Relaxed structures: Pm-3m SrTiO3(110) on Pnnm CaBr2(010)

4 cells of SrTiO3(110) on 3 of CaBr2(010), with [001] along [101]; the film is strained by +3.5% and −3.8% in the plane and +0.3% along its normal. The learned potential PET-MAD placed the film on the substrate, for up to three pairs of terminations. DFT then relaxed up to 6 Å on each side of the interface, with the rest of the substrate held and the rest of the film rigid, and the same atoms of each slab alone.

The interface (36 Br, 18 Ca, 84 O, 28 Sr and 28 Ti atoms), relaxed in r2SCAN+rVV10:
194
Lattice="4.3331 6.5956 0 -8.6662 6.5956 0 0 0 53.76" pbc="T T F"
Br -4.327 4.556 7.201
Br 0.006 4.556 7.201
Br -4.327 11.151 7.201
Ca -2.162 3.348 8.512
Ca 2.171 3.348 8.512
Ca -2.162 9.943 8.512
Br 0.004 1.597 9.474
Br -4.329 8.193 9.474
Br 0.004 8.193 9.474
Br -6.498 4.977 10.841
Br -2.165 4.977 10.841
Br 2.168 4.977 10.841
Ca -4.332 6.592 11.867
Ca 0.002 6.592 11.867
Ca -4.332 13.187 11.867
Br -6.5 8.081 13.059
Br -2.167 8.081 13.059
Br 2.167 8.081 13.059
Br -4.333 4.783 14.109
Br 0 4.783 14.109
Br -4.333 11.379 14.109
Ca -2.167 3.298 15.308
Ca 2.167 3.298 15.308
Ca -2.167 9.893 15.308
Br 0 1.812 16.508
Br -4.333 8.408 16.508
Br 0 8.408 16.508
Br -6.5 5.11 17.557
Br -2.167 5.11 17.557
Br 2.167 5.11 17.557
Ca 0 0 18.756
Ca -4.333 6.596 18.756
Ca 0 6.596 18.756
Br -6.5 8.081 19.956
Br -2.167 8.081 19.956
Br 2.167 8.081 19.956
Br -4.333 4.783 21.005
Br 0 4.783 21.005
Br -4.333 11.379 21.005
Ca -2.201 3.296 22.107
Ca 2.182 3.356 22.103
Ca -2.085 9.723 22.485
Br 0.218 7.971 22.925
Br -4.486 8.198 23.036
Br 0.001 2.061 23.504
Br 2.222 5.045 24.52
Br -2.628 4.777 24.591
Br -6.665 5.495 24.992
Ca -0.278 6.197 25.353
Br -1.926 8.615 25.46
Ca -4.2 6.952 25.6
Ca -0.341 0.328 25.69
Br 1.504 8.298 26.516
Br -5.91 8.962 26.857
O -0.543 5.338 27.452
O -3.161 6.843 27.605
O 3.858 6.722 27.876
O -0.649 10.255 27.877
Sr -2.839 4.428 28.421
Sr -0.887 7.793 28.588
O -0.751 2.838 28.819
Ti 0.149 4.53 28.926
Ti 2.585 7.572 28.927
O -3.062 9.472 28.921
O 1.47 6.077 29.038
O -5.353 6.219 29.006
Ti -4.042 7.598 28.969
Ti -1.784 10.913 29.002
Sr -5.125 11.015 29.05
Sr -7.34 7.74 29.184
O 1.218 8.758 30.02
O 1.385 3.598 30.194
O -0.859 5.28 30.232
O -3.184 12.014 30.189
O -3.011 6.95 30.312
O -5.161 8.65 30.298
O 3.41 7.149 30.512
O -0.996 10.359 30.541
O -0.797 7.754 31.612
Ti 0.273 9.298 31.575
Sr -0.83 2.824 31.656
O -2.971 4.484 31.702
Sr -5.16 6.045 31.701
Ti -1.947 6.03 31.694
Sr 1.341 6.078 31.698
O -7.3 7.768 31.743
Sr -2.989 9.332 31.704
Ti -6.242 9.37 31.664
O -5.193 11.103 31.698
Ti -4.073 12.643 31.714
O 1.416 8.515 32.933
O 1.313 3.67 33.016
O -0.817 5.311 33.041
O -2.975 6.951 33.03
O -2.945 11.825 33.001
O -5.146 8.612 33.072
O -0.752 10.179 33.132
O 3.572 6.882 33.154
O -0.806 2.792 34.43
Sr -2.972 4.441 34.43
Ti 0.277 4.441 34.43
O -5.139 6.09 34.43
O 1.361 6.09 34.43
Sr -7.305 7.739 34.43
Ti -4.056 7.739 34.43
Sr -0.806 7.739 34.43
Ti 2.444 7.739 34.43
O -2.972 9.388 34.43
Sr -5.139 11.037 34.43
Ti -1.889 11.037 34.43
O 1.361 3.617 35.813
O -0.806 5.266 35.813
O -2.972 6.915 35.813
O 3.527 6.915 35.813
O -5.139 8.563 35.813
O 1.361 8.563 35.813
O -0.806 10.212 35.813
O -2.972 11.861 35.813
Sr -0.806 2.792 37.197
O -2.972 4.441 37.197
Sr -5.139 6.09 37.197
Ti -1.889 6.09 37.197
Sr 1.361 6.09 37.197
O -7.305 7.739 37.197
O -0.806 7.739 37.197
Ti -6.222 9.388 37.197
Sr -2.972 9.388 37.197
Ti 0.277 9.388 37.197
O -5.139 11.037 37.197
Ti -4.056 12.686 37.197
O 1.361 3.617 38.581
O -0.806 5.266 38.581
O -2.972 6.915 38.581
O 3.527 6.915 38.581
O -5.139 8.563 38.581
O 1.361 8.563 38.581
O -0.806 10.212 38.581
O -2.972 11.861 38.581
O -0.806 2.792 39.964
Sr -2.972 4.441 39.964
Ti 0.277 4.441 39.964
O -5.139 6.09 39.964
O 1.361 6.09 39.964
Sr -7.305 7.739 39.964
Ti -4.056 7.739 39.964
Sr -0.806 7.739 39.964
Ti 2.444 7.739 39.964
O -2.972 9.388 39.964
Sr -5.139 11.037 39.964
Ti -1.889 11.037 39.964
O 1.361 3.617 41.348
O -0.806 5.266 41.348
O -2.972 6.915 41.348
O 3.527 6.915 41.348
O -5.139 8.563 41.348
O 1.361 8.563 41.348
O -0.806 10.212 41.348
O -2.972 11.861 41.348
Sr -0.82 2.732 42.686
O -2.975 4.466 42.734
Sr -5.153 6.029 42.686
Ti -1.88 6.013 42.746
Sr 1.347 6.029 42.686
O -7.308 7.764 42.734
O -0.809 7.764 42.734
Ti -6.213 9.311 42.746
Sr -2.986 9.327 42.686
Ti 0.286 9.311 42.746
O -5.142 11.062 42.734
Ti -4.047 12.609 42.746
O 1.199 3.723 43.955
O -3.134 7.021 43.955
O 3.366 7.021 43.955
O -0.967 10.319 43.955
O -0.929 5.439 44.248
O -5.262 8.737 44.248
O 1.238 8.737 44.248
O -3.095 12.035 44.248
Ti 0.424 4.258 45.498
Sr -2.932 4.455 45.479
Ti -3.909 7.556 45.498
Ti 2.59 7.556 45.498
Sr -7.265 7.753 45.479
Sr -0.766 7.753 45.479
Ti -1.743 10.854 45.498
Sr -5.099 11.05 45.479
O -0.936 2.917 45.619
O -5.269 6.215 45.619
O 1.231 6.215 45.619
O -3.102 9.513 45.619
O 1.591 3.511 46.558
O -2.743 6.809 46.558
O 3.757 6.809 46.558
O -0.576 10.107 46.558

The strained slab of Pm-3m SrTiO3(110) alone (84 O, 28 Sr and 28 Ti atoms), relaxed in r2SCAN+rVV10:
140
Lattice="4.3331 6.5956 0 -8.6662 6.5956 0 0 0 32" pbc="T T F"
O 1.562 3.536 6.661
O -2.771 6.834 6.661
O 3.728 6.834 6.661
O -0.605 10.131 6.661
O -0.956 2.937 7.602
O -5.289 6.234 7.602
O 1.211 6.234 7.602
O -3.122 9.532 7.602
Ti 0.395 4.292 7.712
Sr -2.965 4.482 7.708
Ti -3.938 7.59 7.712
Ti 2.562 7.59 7.712
Sr -7.298 7.78 7.708
Sr -0.798 7.78 7.708
Ti -1.772 10.888 7.712
Sr -5.131 11.078 7.708
O -0.97 5.472 8.918
O -5.303 8.77 8.918
O 1.196 8.77 8.918
O -3.137 12.068 8.918
O 1.161 3.766 9.268
O -3.172 7.063 9.268
O 3.328 7.063 9.268
O -1.005 10.361 9.268
O -3.005 4.496 10.445
Ti -1.9 6.034 10.441
O -7.338 7.794 10.445
O -0.838 7.794 10.445
Ti -6.233 9.332 10.441
Ti 0.267 9.332 10.441
O -5.171 11.092 10.445
Ti -4.066 12.63 10.441
Sr -0.838 2.761 10.505
Sr -5.171 6.059 10.505
Sr 1.328 6.059 10.505
Sr -3.005 9.356 10.505
O -0.794 5.252 11.779
O -5.127 8.55 11.779
O 1.373 8.55 11.779
O -2.96 11.848 11.779
O 1.389 3.623 11.901
O -2.944 6.921 11.901
O 3.555 6.921 11.901
O -0.778 10.219 11.901
O -0.808 2.788 13.222
Sr -2.974 4.437 13.222
Ti 0.276 4.437 13.222
O -5.141 6.086 13.222
O 1.359 6.086 13.222
Sr -7.307 7.735 13.222
Ti -4.057 7.735 13.222
Sr -0.808 7.735 13.222
Ti 2.442 7.735 13.222
O -2.974 9.384 13.222
Sr -5.141 11.033 13.222
Ti -1.891 11.033 13.222
O 1.359 3.613 14.606
O -0.807 5.262 14.606
O -2.974 6.911 14.606
O 3.526 6.911 14.606
O -5.141 8.559 14.606
O 1.359 8.559 14.606
O -0.808 10.208 14.606
O -2.974 11.857 14.606
Sr -0.808 2.788 15.99
O -2.974 4.437 15.99
Sr -5.141 6.086 15.99
Ti -1.891 6.086 15.99
Sr 1.359 6.086 15.99
O -7.307 7.735 15.99
O -0.808 7.735 15.99
Ti -6.224 9.384 15.99
Sr -2.974 9.384 15.99
Ti 0.276 9.384 15.99
O -5.141 11.033 15.99
Ti -4.057 12.682 15.99
O 1.359 3.613 17.373
O -0.807 5.262 17.373
O -2.974 6.911 17.373
O 3.526 6.911 17.373
O -5.141 8.559 17.373
O 1.359 8.559 17.373
O -0.808 10.208 17.373
O -2.974 11.857 17.373
O -0.808 2.788 18.757
Sr -2.974 4.437 18.757
Ti 0.276 4.437 18.757
O -5.141 6.086 18.757
O 1.359 6.086 18.757
Sr -7.307 7.735 18.757
Ti -4.057 7.735 18.757
Sr -0.808 7.735 18.757
Ti 2.442 7.735 18.757
O -2.974 9.384 18.757
Sr -5.141 11.033 18.757
Ti -1.891 11.033 18.757
O 1.359 3.613 20.141
O -0.807 5.262 20.141
O -2.974 6.911 20.141
O 3.526 6.911 20.141
O -5.141 8.559 20.141
O 1.359 8.559 20.141
O -0.808 10.208 20.141
O -2.974 11.857 20.141
Sr -0.822 2.728 21.479
O -2.977 4.462 21.527
Sr -5.155 6.026 21.479
Ti -1.882 6.009 21.539
Sr 1.345 6.026 21.479
O -7.31 7.76 21.527
O -0.811 7.76 21.527
Ti -6.215 9.307 21.539
Sr -2.988 9.323 21.479
Ti 0.284 9.307 21.539
O -5.144 11.058 21.527
Ti -4.049 12.605 21.539
O 1.198 3.719 22.747
O -3.135 7.017 22.747
O 3.364 7.017 22.747
O -0.969 10.315 22.747
O -0.931 5.435 23.04
O -5.264 8.733 23.04
O 1.236 8.733 23.04
O -3.097 12.031 23.04
Ti 0.422 4.254 24.291
Sr -2.934 4.451 24.271
Ti -3.911 7.552 24.291
Ti 2.589 7.552 24.291
Sr -7.267 7.749 24.271
Sr -0.767 7.749 24.271
Ti -1.744 10.85 24.291
Sr -5.101 11.046 24.271
O -0.937 2.913 24.412
O -5.27 6.211 24.412
O 1.229 6.211 24.412
O -3.104 9.509 24.412
O 1.589 3.507 25.351
O -2.744 6.805 25.351
O 3.755 6.805 25.351
O -0.578 10.103 25.351
